Relaxed structures from a DFT study of the 180° domain wall on (10-10) in wurtzite Al0.500Mg0.250Si0.250N

They can include metastable forms and reference structures, such as a clean host or a free molecule. Learned potentials proposed many of the starting structures, and made any amorphous part.

The alloy with the wall at one place (54 Al, 27 Mg, 108 N and 27 Si atoms), relaxed in r2SCAN+rVV10:
216
Lattice="9.9883 0 0 0 9.3529 0 0.0066 1.6073 24.2622" pbc="T T T"
N 2.845 5.428 0.811
N 2.817 2.074 0.915
Al 4.662 2.248 0.94
N 7.594 2.195 0.851
Al 9.64 2.288 0.925
Al 4.639 8.499 0.943
N 7.654 8.705 0.923
Si 4.609 5.348 0.96
N 7.703 5.276 0.975
Al 9.576 5.349 0.976
N 2.677 8.514 0.991
Mg 9.76 8.45 0.951
N 0.421 0.828 1.63
N 5.341 0.733 1.676
Si 7.063 0.708 1.718
N 5.079 6.799 1.734
Si 2.114 0.681 1.755
N 0.094 3.8 1.826
Mg 2.094 3.761 1.804
Al 7.182 3.825 1.817
Al 2.112 6.906 1.824
Mg 7.174 6.957 1.819
N 5.165 3.889 1.925
N 0.298 6.771 1.911
N 2.652 0.588 3.377
Mg 9.708 0.75 3.533
N 7.503 0.852 3.501
Mg 4.651 0.662 3.586
Al 9.678 3.787 3.621
Al 4.62 6.912 3.579
N 7.659 3.739 3.684
Si 4.622 3.895 3.677
N 2.922 3.998 3.682
N 2.723 6.813 3.665
Al 9.696 6.898 3.653
N 7.829 6.887 3.764
N 5.344 8.339 4.342
Al 7.144 8.472 4.444
Mg 2.154 2.213 4.484
Si 7.128 2.274 4.481
N 0.214 2.366 4.487
N 0.433 5.319 4.55
Si 2.199 5.361 4.517
Al 7.179 5.383 4.539
N 0.223 8.428 4.49
Al 2.087 8.526 4.463
N 5.273 2.481 4.572
N 5.234 5.313 4.558
N 7.579 2.192 6.224
N 2.881 5.29 6.183
Mg 4.658 8.471 6.196
N 2.7 8.662 6.164
Si 4.649 2.314 6.309
Mg 9.671 2.291 6.311
N 7.754 5.318 6.31
Si 4.644 5.37 6.287
Al 9.678 5.396 6.328
Al 9.68 8.516 6.253
N 7.644 8.628 6.315
N 2.937 2.281 6.401
N 5.368 0.898 7.022
Si 7.089 0.719 7.112
N 5.201 3.856 7.092
N 0.072 6.959 7.089
N 0.254 0.637 7.214
Al 2.126 0.699 7.161
Al 2.189 3.796 7.236
Al 7.149 3.812 7.187
N 5.275 6.718 7.163
Al 7.207 6.937 7.168
Mg 2.108 7.04 7.16
N 0.309 3.95 7.353
N 7.656 0.618 8.906
Al 9.71 0.708 8.94
Mg 4.621 0.752 8.937
N 2.6 0.8 9.011
N 2.768 3.664 9.021
Al 4.643 3.815 9.032
N 7.859 3.807 8.954
Si 9.681 3.875 8.988
Al 4.642 6.903 8.991
Mg 9.666 6.992 9.007
N 2.839 7.113 9.028
N 7.557 7.071 9.03
N 0.301 2.367 9.692
Si 2.101 2.248 9.818
N 5.357 2.355 9.76
N 5.289 5.375 9.84
Al 7.137 2.282 9.894
N 0.065 5.236 9.916
Mg 2.136 5.431 9.912
Al 7.17 5.421 9.893
Si 7.106 8.494 9.867
Al 2.144 8.558 9.872
N 0.284 8.664 9.976
N 5.341 8.478 10.063
N 2.544 2.1 11.527
Mg 4.669 2.308 11.622
N 7.71 8.471 11.606
N 7.687 2.227 11.669
Mg 9.761 2.301 11.723
Al 4.678 5.354 11.65
Al 9.645 5.412 11.705
N 2.891 5.508 11.73
Si 4.676 8.519 11.713
Al 9.732 8.5 11.689
N 7.674 5.57 11.754
N 2.896 8.597 11.769
N 0.312 6.965 12.448
N 5.346 3.922 12.518
Si 7.101 7.01 12.542
N 5.309 7.08 12.517
Si 2.169 10.083 12.528
Al 7.15 10.082 12.547
Al 7.164 3.834 12.588
Mg 2.142 3.891 12.61
Al 2.155 6.887 12.584
N 0.122 3.991 12.678
N 0.448 9.912 12.685
N 5.261 9.872 12.688
N 2.91 10.223 14.171
N 7.562 7.114 14.259
Si 4.655 10.098 14.347
N 7.749 3.836 14.4
Al 9.663 3.835 14.415
Mg 4.667 3.862 14.376
N 2.726 6.798 14.411
Al 4.599 6.897 14.358
Mg 9.681 6.941 14.368
N 7.728 9.977 14.355
Al 9.699 10.008 14.433
N 2.671 3.92 14.592
N 0.244 2.241 15.12
N 5.325 2.062 15.197
Al 7.226 2.261 15.23
Al 7.089 5.39 15.231
N 5.285 5.531 15.197
Mg 2.154 8.547 15.238
N 5.216 8.569 15.242
Si 7.122 8.563 15.174
Al 2.117 2.326 15.267
Si 2.157 5.367 15.279
N 0.363 5.348 15.43
N 0.121 8.543 15.376
N 7.371 5.339 17.019
N 7.11 8.678 16.979
Mg 0.272 2.219 17.127
N 2.362 2.223 17.102
Al 5.321 2.226 17.084
N 7.316 2.205 17.141
N 2.282 5.41 17.113
Mg 5.339 5.388 17.142
Si 5.317 8.551 17.128
Si 0.413 5.369 17.177
Al 0.388 8.487 17.155
N 2.263 8.518 17.25
N 4.763 9.977 17.813
Al 7.922 3.882 17.912
N 9.772 3.994 17.901
Mg 7.886 6.96 17.948
N 9.526 9.886 17.949
N 4.765 3.701 18.027
Al 2.9 3.756 17.983
Al 2.837 6.997 18.024
Al 2.876 10.063 18.005
Si 7.869 10.111 17.963
N 9.956 6.843 18.081
N 4.797 7.135 18.1
N 7.348 10.161 19.678
Al 5.36 3.795 19.768
N 7.282 3.794 19.772
Mg 0.393 3.855 19.788
N 2.423 3.871 19.794
Si 0.385 6.916 19.819
N 2.179 6.909 19.83
Si 5.395 7.03 19.836
Mg 0.373 10.072 19.796
N 2.448 10.091 19.829
Mg 5.26 10.064 19.805
N 7.13 6.975 19.875
Si 7.893 2.317 20.588
N 9.541 2.311 20.626
Al 7.852 5.399 20.64
N 4.697 8.312 20.636
N 9.798 8.309 20.636
Al 2.939 2.313 20.693
Al 2.873 5.386 20.682
N 4.838 5.501 20.724
N 9.731 5.564 20.707
Al 2.87 8.501 20.665
Al 7.897 8.559 20.677
N 4.806 2.397 20.773
N 2.324 2.331 22.448
N 7.3 2.401 22.401
N 7.12 5.24 22.436
N 7.303 8.696 22.372
Mg 0.314 2.31 22.457
Al 5.355 2.301 22.497
Si 5.379 5.371 22.469
Al 0.34 5.486 22.499
N 2.302 5.466 22.531
N 2.359 8.411 22.518
Al 0.354 8.463 22.483
Mg 5.353 8.567 22.513
Al 2.868 3.812 23.324
Si 7.837 3.856 23.285
N 4.807 3.974 23.299
N 9.546 4.021 23.32
Si 2.852 6.946 23.328
Mg 7.842 7.024 23.282
N 9.785 9.968 23.252
Al 2.8 10.132 23.337
Al 7.949 10.105 23.312
N 4.724 6.74 23.422
N 9.925 6.964 23.418
N 4.684 10.211 23.392
